Relaxed structures from a DFT study of these cases:
- MoO2Cl2 adsorbed on a full inhibitor layer of 1-hexyne (bound by BuCCH → C6H9* + ½ H2; 5.9 per nm²) on bare Mo(110)
- the reaction MoO2Cl2 → MoO2Cl* + Cl* at a full inhibitor layer of 1-hexyne (bound by BuCCH → C6H9* + ½ H2; 5.9 per nm²) on bare Mo(110)
- the reaction MoO2Cl2 → MoOCl2* + O* at a full inhibitor layer of 1-hexyne (bound by BuCCH → C6H9* + ½ H2; 5.9 per nm²) on bare Mo(110)
- MoO2Cl2 adsorbed on a full inhibitor layer of 1-hexyne (bound by BuCCH → C6H9* + ½ H2; 5.9 per nm²), less one molecule per cell, on bare Mo(110)
- the reaction MoO2Cl2 → MoOCl2* + O* at a full inhibitor layer of 1-hexyne (bound by BuCCH → C6H9* + ½ H2; 5.9 per nm²), less one molecule per cell, on bare Mo(110)
- the reaction MoO2Cl2 → MoO2Cl* + Cl* at a full inhibitor layer of 1-hexyne (bound by BuCCH → C6H9* + ½ H2; 5.9 per nm²), less one molecule per cell, on bare Mo(110)
- the reaction MoO2Cl2 → MoO2Cl2* (between the inhibitors) at a full inhibitor layer of 1-hexyne (bound by BuCCH → C6H9* + ½ H2; 5.9 per nm²), less one molecule per cell, on bare Mo(110)

They can include metastable forms and reference structures, such as a clean host or a free molecule. Learned potentials proposed many of the starting structures, and made any amorphous part.

A slab (C48Cl2H72Mo89O2), relaxed in r2SCAN+rVV10 with the first 44 atoms held:
213
Lattice="12.9631 0 0 -6.1003 11.8623 0 0 0 30" pbc="T T F"
Mo 6.482 0 6
Mo 9.15 0.539 6
Mo 11.819 1.078 6
Mo 1.525 1.618 6
Mo 4.194 2.157 6
Mo 6.863 2.696 6
Mo 9.532 3.235 6
Mo -0.762 3.774 6
Mo 1.906 4.314 6
Mo 4.575 4.853 6
Mo 7.244 5.392 6
Mo -3.05 5.931 6
Mo -0.381 6.47 6
Mo 2.288 7.01 6
Mo 4.957 7.549 6
Mo 7.625 8.088 6
Mo -2.669 8.627 6
Mo 0 9.166 6
Mo 2.669 9.706 6
Mo 5.338 10.245 6
Mo -4.957 10.784 6
Mo -2.288 11.323 6
Mo 0 0 8.223
Mo 2.669 0.539 8.223
Mo 5.338 1.078 8.223
Mo 8.007 1.618 8.223
Mo 10.676 2.157 8.223
Mo 0.381 2.696 8.223
Mo 3.05 3.235 8.223
Mo 5.719 3.774 8.223
Mo 8.388 4.314 8.223
Mo -1.906 4.853 8.223
Mo 0.763 5.392 8.223
Mo 3.431 5.931 8.223
Mo 6.1 6.47 8.223
Mo 8.769 7.01 8.223
Mo -1.525 7.549 8.223
Mo 1.144 8.088 8.223
Mo 3.813 8.627 8.223
Mo 6.482 9.166 8.223
Mo -3.813 9.706 8.223
Mo -1.144 10.245 8.223
Mo 1.525 10.784 8.223
Mo 4.194 11.323 8.223
Mo 11.819 1.103 10.431
Mo 4.196 2.159 10.449
Mo 9.539 3.26 10.427
Mo 1.915 4.301 10.433
Mo 4.573 4.866 10.441
Mo 7.275 5.413 10.377
Mo -3.051 5.956 10.441
Mo -0.372 6.426 10.396
Mo 4.969 7.545 10.406
Mo -2.663 8.614 10.372
Mo 2.654 9.699 10.391
Mo -4.981 10.802 10.404
Mo 0.346 11.859 10.426
Mo 9.144 0.555 10.535
Mo 1.538 1.586 10.464
Mo 6.866 2.676 10.452
Mo -0.77 3.774 10.473
Mo 2.281 6.992 10.509
Mo 7.634 8.103 10.484
Mo 0.001 9.147 10.496
Mo 5.314 10.253 10.548
Mo -2.288 11.317 10.534
Mo 5.861 3.913 12.548
Mo 0.405 2.708 12.615
Mo 3.107 3.256 12.603
Mo 8.433 4.345 12.614
Mo 3.518 5.838 12.646
Mo 6.169 6.485 12.613
Mo 8.788 7.003 12.642
Mo -1.528 7.503 12.599
Mo 1.143 7.996 12.622
Mo 1.483 10.773 12.614
Mo 12.88 0.059 12.745
Mo 2.555 0.535 12.708
Mo 7.87 1.625 12.683
Mo -1.892 4.931 12.729
Mo 3.816 8.542 12.717
Mo -3.857 9.729 12.65
Mo -1.232 10.143 12.731
Mo 4.185 11.361 12.724
Mo 10.579 2.197 12.808
Mo 0.788 5.352 12.793
Mo 6.462 9.106 12.76
Mo 5.247 1.185 12.856
C 3.085 10.191 13.915
C -0.198 11.287 13.931
C 4.765 2.791 13.985
C -2.787 8.65 13.982
C 7.463 10.276 13.988
C 9.146 2.802 14.076
C 5.137 7.803 14.058
C 2.167 9.183 14.147
C -0.773 1.773 14.205
C 4.394 4.098 14.233
C 6.885 0.352 14.273
C 11.362 0.636 14.328
C -4.472 11.143 14.288
C 8.077 3.446 14.529
C 6.375 7.476 14.498
Cl 2.023 2.296 14.564
C -1.969 7.827 14.648
O -2.054 4.841 14.744
O 0.849 5.136 14.686
Mo -0.552 3.803 14.817
H 3.232 5.552 15.303
H 1.099 7.717 15.318
C 4.101 4.897 15.483
C 1.574 8.702 15.452
H 3.14 0.096 15.586
H 6.715 4.623 15.606
H 8.042 8.172 15.587
H 3.888 11.456 15.594
C 10.963 0.066 15.684
C 7.327 0.436 15.725
H 4.937 5.575 15.682
H 0.759 9.391 15.711
C -3.837 11.306 15.655
C 7.344 3.749 15.783
C 7.161 7.543 15.766
H 8.009 1.271 15.884
H -3.446 10.319 15.923
H 5.561 11.101 15.866
H 1.818 11.396 15.924
H 6.65 2.932 16.001
H 7.565 6.548 15.99
C -1.731 7.358 16.028
H -0.76 6.859 16.095
H -2.454 6.546 16.187
H 0.821 0.848 16.439
H 3.307 7.839 16.411
H 5.509 1.322 16.493
H 2.979 3.407 16.588
C 2.572 8.628 16.605
H 3.138 9.566 16.649
H -0.544 11.444 16.61
C 6.174 0.481 16.726
H 10.276 1.842 16.673
H 5.91 9.017 16.725
C 3.814 4.089 16.751
H 8.962 4.794 16.764
C -4.761 11.802 16.758
C 10.943 0.996 16.878
H -5.537 11.052 16.95
H 4.689 3.474 16.992
C 8.226 4.017 17.003
C 6.405 8.073 16.982
H -1.163 9.199 17.02
H 11.922 1.431 17.065
C -1.889 8.386 17.144
H -2.881 8.844 17.083
Cl -0.178 3.829 17.193
H 5.604 7.372 17.247
H 8.809 3.126 17.254
H 2.589 5.595 17.636
H 2.852 1.015 17.823
C 3.471 5.008 17.913
H 6.785 5.324 17.919
H 1.348 7.419 17.892
C 1.86 8.387 17.93
H 3.403 11.642 17.918
C 2.123 0.223 18.031
H 1.072 9.141 18.05
H 8.008 9.112 17.962
C 10.476 0.244 18.118
H 4.289 5.722 18.071
C 6.68 0.588 18.16
H 7.388 1.423 18.23
C 7.371 4.438 18.195
C 7.341 8.267 18.17
H 7.991 7.388 18.262
H -3.39 11.197 18.297
H 5.071 11.278 18.307
H 6.635 3.652 18.405
H 1.158 11.551 18.406
H -0.771 7.2 18.55
C -1.726 7.734 18.511
H -2.497 6.965 18.624
H 0.677 1.537 18.952
H 4.989 1.68 18.959
H 3.582 7.685 19.043
H 2.387 3.525 19.052
C 2.796 8.437 19.128
C 1.238 0.632 19.197
C 5.564 0.776 19.176
H 9.658 1.934 19.188
C 3.189 4.251 19.202
H 3.281 9.414 19.202
H -1.235 11.8 19.154
H 8.94 5.489 19.262
C 10.376 1.128 19.351
C 8.181 4.726 19.45
H 5.938 9.356 19.418
H -5.584 11.708 19.437
H 4.076 3.713 19.547
C 6.611 8.497 19.484
H 11.337 1.594 19.58
H -2.769 9.263 19.644
H -1.019 9.478 19.586
H 6.004 7.627 19.749
C -1.814 8.731 19.657
H 8.704 3.832 19.797
H 2.88 4.928 20.001
H 1.825 0.833 20.096
H 2.259 8.256 20.061
H 10.052 0.563 20.228
H 5.955 0.861 20.192
H 7.544 5.078 20.263
H 7.309 8.679 20.304
H -1.72 8.238 20.626

A slab (C48Cl2H72Mo89O2), relaxed in r2SCAN+rVV10 with the first 44 atoms held:
213
Lattice="12.9631 0 0 -6.1003 11.8623 0 0 0 30" pbc="T T F"
Mo 6.482 0 6
Mo 9.15 0.539 6
Mo 11.819 1.078 6
Mo 1.525 1.618 6
Mo 4.194 2.157 6
Mo 6.863 2.696 6
Mo 9.532 3.235 6
Mo -0.762 3.774 6
Mo 1.906 4.314 6
Mo 4.575 4.853 6
Mo 7.244 5.392 6
Mo -3.05 5.931 6
Mo -0.381 6.47 6
Mo 2.288 7.01 6
Mo 4.957 7.549 6
Mo 7.625 8.088 6
Mo -2.669 8.627 6
Mo 0 9.166 6
Mo 2.669 9.706 6
Mo 5.338 10.245 6
Mo -4.957 10.784 6
Mo -2.288 11.323 6
Mo 0 0 8.223
Mo 2.669 0.539 8.223
Mo 5.338 1.078 8.223
Mo 8.007 1.618 8.223
Mo 10.676 2.157 8.223
Mo 0.381 2.696 8.223
Mo 3.05 3.235 8.223
Mo 5.719 3.774 8.223
Mo 8.388 4.314 8.223
Mo -1.906 4.853 8.223
Mo 0.763 5.392 8.223
Mo 3.431 5.931 8.223
Mo 6.1 6.47 8.223
Mo 8.769 7.01 8.223
Mo -1.525 7.549 8.223
Mo 1.144 8.088 8.223
Mo 3.813 8.627 8.223
Mo 6.482 9.166 8.223
Mo -3.813 9.706 8.223
Mo -1.144 10.245 8.223
Mo 1.525 10.784 8.223
Mo 4.194 11.323 8.223
Mo 6.469 0.028 10.432
Mo 11.811 1.076 10.399
Mo 4.2 2.181 10.438
Mo 1.906 4.314 10.412
Mo 7.278 5.402 10.399
Mo -0.377 6.439 10.423
Mo 4.968 7.534 10.405
Mo -2.669 8.631 10.41
Mo 2.651 9.701 10.376
Mo -4.97 10.772 10.429
Mo 9.14 0.517 10.484
Mo 1.508 1.603 10.458
Mo 6.863 2.676 10.482
Mo 9.528 3.259 10.455
Mo -0.768 3.749 10.52
Mo 4.579 4.868 10.457
Mo -3.036 5.967 10.477
Mo 2.288 7.007 10.482
Mo 7.63 8.103 10.474
Mo -0.002 9.176 10.492
Mo 5.334 10.218 10.534
Mo -2.294 11.351 10.521
Mo 3.026 3.217 12.548
Mo 2.632 0.551 12.611
Mo 5.79 3.933 12.616
Mo 8.395 4.29 12.625
Mo 6.147 6.491 12.616
Mo -1.49 7.6 12.631
Mo 1.195 8.058 12.602
Mo 1.522 10.823 12.618
Mo 12.929 0.059 12.663
Mo 10.613 2.036 12.683
Mo 0.402 2.791 12.697
Mo 0.81 5.431 12.666
Mo 3.468 5.833 12.652
Mo 8.827 7.006 12.733
Mo 3.802 8.552 12.686
Mo -3.811 9.7 12.666
Mo 4.196 11.283 12.71
Mo 5.274 1.241 12.843
Mo 7.963 1.689 12.794
Mo 6.497 9.062 12.816
Mo -1.133 10.311 12.783
Mo -1.909 4.783 12.854
O -0.701 6.197 13.815
O 9.388 5.531 13.88
C -2.181 9.135 13.936
C 3.095 10.171 13.949
C -0.716 1.572 14.019
C 4.565 2.745 13.988
C 5.044 7.78 14.042
C 7.527 10.286 13.995
C -0.075 11.427 13.975
C 4.197 4.069 14.213
C 2.162 9.182 14.173
C -4.537 11.315 14.167
C 11.4 0.448 14.281
C 9.428 2.953 14.313
C -3.013 8.109 14.312
C 7.04 0.415 14.359
C 8.107 3.135 14.5
C 6.165 7.304 14.601
Mo -1.489 3.317 14.806
Cl 0.973 4.009 14.9
H 2.727 1.021 15.092
H 1.024 7.749 15.316
C 1.994 0.242 15.381
H 6.714 4.448 15.389
H 3.119 5.511 15.392
C 3.962 4.811 15.502
C 1.552 8.704 15.468
H 1.117 0.8 15.726
C 7.261 3.54 15.667
H 4.827 5.441 15.693
H 0.77 9.423 15.74
H 4.292 11.103 15.734
C 5.155 11.766 15.697
C 7.549 0.388 15.793
H 6.484 2.782 15.807
H -3.39 6.656 15.84
C -3.074 7.698 15.774
H 6.029 11.116 15.854
H 2.095 11.367 15.864
H 8.205 1.236 15.983
H 7.698 6.804 15.978
C 6.666 7.144 15.986
H -1.041 7.127 16.085
H -2.593 10.796 16.162
H -3.836 8.317 16.26
H 6.109 6.305 16.42
H 3.277 7.785 16.39
H -1.342 8.834 16.405
C -1.752 7.825 16.532
C -3.509 11.281 16.512
H 10.362 1.623 16.633
H 2.899 3.253 16.57
C 2.539 8.562 16.621
H 7.106 9.163 16.61
C 3.727 3.945 16.738
H 3.103 9.498 16.719
H -0.221 11.255 16.745
C 11.175 0.911 16.827
H 5.792 1.138 16.808
H -4.215 10.481 16.766
C 6.488 0.295 16.887
H 12.097 1.501 16.89
H 4.618 3.334 16.913
Cl -1.678 4.338 16.942
H 8.643 4.683 16.853
C 6.495 8.319 16.947
H 5.456 8.667 16.929
C 8.007 3.801 16.97
H 8.702 2.981 17.181
H 3.597 1.038 17.517
C 2.867 0.259 17.756
H 1.259 1.744 17.775
H 2.494 5.349 17.784
C 3.445 4.829 17.945
H 6.357 4.791 17.931
H 1.351 7.271 17.867
C 1.833 8.253 17.935
H 4.213 5.612 17.995
C -1.925 7.517 18.02
H -2.614 6.673 18.131
H 1.019 8.974 18.083
H 3.874 11.555 18.114
C 10.925 0.234 18.168
C 7.069 3.988 18.152
C 7.14 0.282 18.266
H 7.819 1.139 18.344
H 6.465 3.083 18.285
H 7.911 7.486 18.33
H 1.674 11.254 18.349
H 5.594 11.336 18.333
H 0.799 0.163 18.405
C 1.615 0.889 18.356
H -0.974 7.17 18.433
C 6.893 7.892 18.357
H -3.354 9.108 18.427
H -2.761 11.481 18.504
H 6.251 7.058 18.668
C -2.417 8.71 18.824
H -1.682 9.518 18.791
H 3.61 7.602 18.999
C 2.777 8.298 19.128
H 7.442 9.851 19.111
H 10.147 1.992 19.161
H 3.203 9.299 19.246
C 10.9 1.219 19.327
H 2.608 3.329 19.26
C 3.403 4.075 19.265
H 8.429 5.196 19.331
C 6.154 0.31 19.423
H 1.798 1.243 19.372
H 5.49 1.176 19.356
H 11.861 1.728 19.427
C 7.807 4.305 19.445
C 6.809 9.004 19.39
H -0.575 11.28 19.43
H 4.348 3.558 19.452
H 5.786 9.371 19.489
H 8.468 3.483 19.73
H -2.587 8.453 19.872
H 3.22 4.751 20.103
H 2.266 8.041 20.058
H 10.677 0.721 20.273
H 7.114 4.479 20.272
H 6.672 0.359 20.383
H 7.137 8.658 20.372

A slab (C48Cl2H72Mo89O2, net moment 1.2 μB), relaxed in r2SCAN+rVV10 with the first 44 atoms held:
213
Lattice="12.9631 0 0 -6.1003 11.8623 0 0 0 30" pbc="T T F"
Mo 6.482 0 6
Mo 9.15 0.539 6
Mo 11.819 1.078 6
Mo 1.525 1.618 6
Mo 4.194 2.157 6
Mo 6.863 2.696 6
Mo 9.532 3.235 6
Mo -0.762 3.774 6
Mo 1.906 4.314 6
Mo 4.575 4.853 6
Mo 7.244 5.392 6
Mo -3.05 5.931 6
Mo -0.381 6.47 6
Mo 2.288 7.01 6
Mo 4.957 7.549 6
Mo 7.625 8.088 6
Mo -2.669 8.627 6
Mo 0 9.166 6
Mo 2.669 9.706 6
Mo 5.338 10.245 6
Mo -4.957 10.784 6
Mo -2.288 11.323 6
Mo 0 0 8.223
Mo 2.669 0.539 8.223
Mo 5.338 1.078 8.223
Mo 8.007 1.618 8.223
Mo 10.676 2.157 8.223
Mo 0.381 2.696 8.223
Mo 3.05 3.235 8.223
Mo 5.719 3.774 8.223
Mo 8.388 4.314 8.223
Mo -1.906 4.853 8.223
Mo 0.763 5.392 8.223
Mo 3.431 5.931 8.223
Mo 6.1 6.47 8.223
Mo 8.769 7.01 8.223
Mo -1.525 7.549 8.223
Mo 1.144 8.088 8.223
Mo 3.813 8.627 8.223
Mo 6.482 9.166 8.223
Mo -3.813 9.706 8.223
Mo -1.144 10.245 8.223
Mo 1.525 10.784 8.223
Mo 4.194 11.323 8.223
Mo 6.459 0.022 10.421
Mo 11.814 1.082 10.41
Mo 4.2 2.179 10.444
Mo 9.538 3.257 10.448
Mo 1.92 4.312 10.404
Mo 7.28 5.403 10.401
Mo -0.369 6.443 10.42
Mo 4.97 7.538 10.408
Mo -2.675 8.634 10.412
Mo 2.647 9.703 10.378
Mo -4.977 10.775 10.438
Mo 9.146 0.541 10.507
Mo 1.51 1.601 10.454
Mo 6.86 2.682 10.475
Mo -0.765 3.749 10.508
Mo 4.583 4.868 10.46
Mo -3.038 5.963 10.468
Mo 2.29 7.01 10.48
Mo 7.627 8.103 10.485
Mo -0.004 9.173 10.491
Mo 5.332 10.228 10.541
Mo -2.302 11.349 10.518
Mo 2.613 0.553 12.608
Mo 3.025 3.221 12.55
Mo 5.816 3.925 12.631
Mo 8.422 4.283 12.637
Mo 6.166 6.487 12.626
Mo -1.503 7.634 12.625
Mo 1.189 8.043 12.606
Mo 1.511 10.8 12.608
Mo 12.911 0.084 12.679
Mo 7.913 1.652 12.731
Mo 0.397 2.785 12.679
Mo -1.86 4.89 12.734
Mo 0.835 5.413 12.656
Mo 3.487 5.826 12.653
Mo 3.803 8.546 12.689
Mo -3.821 9.697 12.673
Mo 4.19 11.294 12.705
Mo 5.246 1.247 12.848
Mo 10.57 2.119 12.769
Mo 8.843 6.988 12.761
Mo 6.494 9.065 12.824
Mo -1.148 10.323 12.782
O -0.604 6.286 13.808
O 9.495 5.474 13.88
C -2.197 9.146 13.946
C 3.089 10.173 13.935
C 4.561 2.757 13.997
C 5.048 7.776 14.043
C 7.513 10.298 14
C -0.082 11.427 13.968
C -0.768 1.636 14.081
C 9.266 2.81 14.191
C 4.2 4.087 14.211
C 2.161 9.179 14.174
C -4.552 11.325 14.177
C 7.036 0.414 14.341
C 11.388 0.477 14.273
C -3.016 8.108 14.329
C 8.043 3.224 14.518
C 6.175 7.315 14.605
Mo -1.315 3.45 14.845
Cl 1.038 4.004 14.897
H 2.709 1.031 15.103
H 1.039 7.762 15.349
C 1.979 0.249 15.393
H 3.119 5.521 15.403
H 6.647 4.453 15.493
C 3.971 4.831 15.504
C 1.567 8.718 15.485
H 1.099 0.802 15.74
C 7.238 3.563 15.722
H 4.828 5.477 15.678
H 4.229 11.146 15.711
C 5.11 11.785 15.684
C 7.55 0.399 15.771
C -3.066 7.702 15.791
H 0.788 9.44 15.756
H 5.963 11.108 15.838
H 2.099 11.38 15.846
H 6.504 2.768 15.882
H -3.378 6.658 15.865
H 8.205 1.248 15.958
H 7.702 6.82 15.991
C 6.671 7.163 15.995
H -1.028 7.147 16.096
H -2.605 10.806 16.172
H -3.83 8.318 16.28
H 6.11 6.327 16.433
H 3.304 7.816 16.398
H -1.339 8.853 16.406
C -1.741 7.841 16.542
C -3.52 11.293 16.525
H 10.349 1.645 16.646
H 2.942 3.267 16.599
C 2.562 8.589 16.632
H 7.112 9.184 16.61
C 3.765 3.971 16.749
H 3.121 9.528 16.727
H -0.214 11.26 16.727
C 11.154 0.921 16.822
H 5.789 1.141 16.793
H 8.68 4.701 16.84
H -4.223 10.495 16.788
C 6.492 0.302 16.868
H 12.082 1.499 16.88
H 4.664 3.37 16.917
H 5.463 8.688 16.935
C 8.045 3.823 16.989
Cl -1.557 4.369 17.008
C 6.502 8.34 16.952
H 8.74 2.998 17.177
H 3.596 1.056 17.511
C 2.865 0.279 17.762
H 1.255 1.762 17.776
H 2.543 5.384 17.797
H 1.384 7.291 17.88
C 1.863 8.274 17.949
H 6.429 4.824 17.994
C 3.491 4.858 17.956
H 4.264 5.636 18.003
C -1.906 7.541 18.033
H 1.047 8.992 18.102
H 3.871 11.541 18.109
C 10.919 0.225 18.156
C 7.149 0.291 18.245
C 7.149 4.025 18.203
H -2.588 6.693 18.152
H 7.831 1.146 18.32
H 7.921 7.511 18.333
H 1.68 11.261 18.327
H 5.595 11.329 18.301
H 0.804 0.19 18.433
C 1.618 0.916 18.365
H 6.552 3.121 18.367
H -0.951 7.204 18.445
C 6.902 7.917 18.362
H -3.343 9.126 18.435
H -2.758 11.507 18.512
H 6.261 7.084 18.676
C -2.404 8.735 18.833
H -1.673 9.547 18.795
H 3.648 7.629 19.003
C 2.812 8.319 19.139
H 7.453 9.876 19.115
H 10.132 1.952 19.194
H 5.507 1.194 19.343
C 10.904 1.192 19.33
H 2.643 3.366 19.272
C 3.446 4.104 19.275
H 8.537 5.259 19.319
H 3.232 9.322 19.26
C 6.166 0.324 19.406
H 1.812 1.284 19.374
H 11.858 1.719 19.414
C 6.822 9.029 19.395
H -0.568 11.298 19.414
H 4.386 3.577 19.458
C 7.931 4.362 19.464
H 5.798 9.396 19.497
H 8.612 3.551 19.732
H -2.571 8.482 19.882
H 3.273 4.781 20.114
H 2.306 8.054 20.069
H 10.714 0.677 20.274
H 7.266 4.537 20.312
H 6.688 0.368 20.364
H 7.153 8.683 20.376
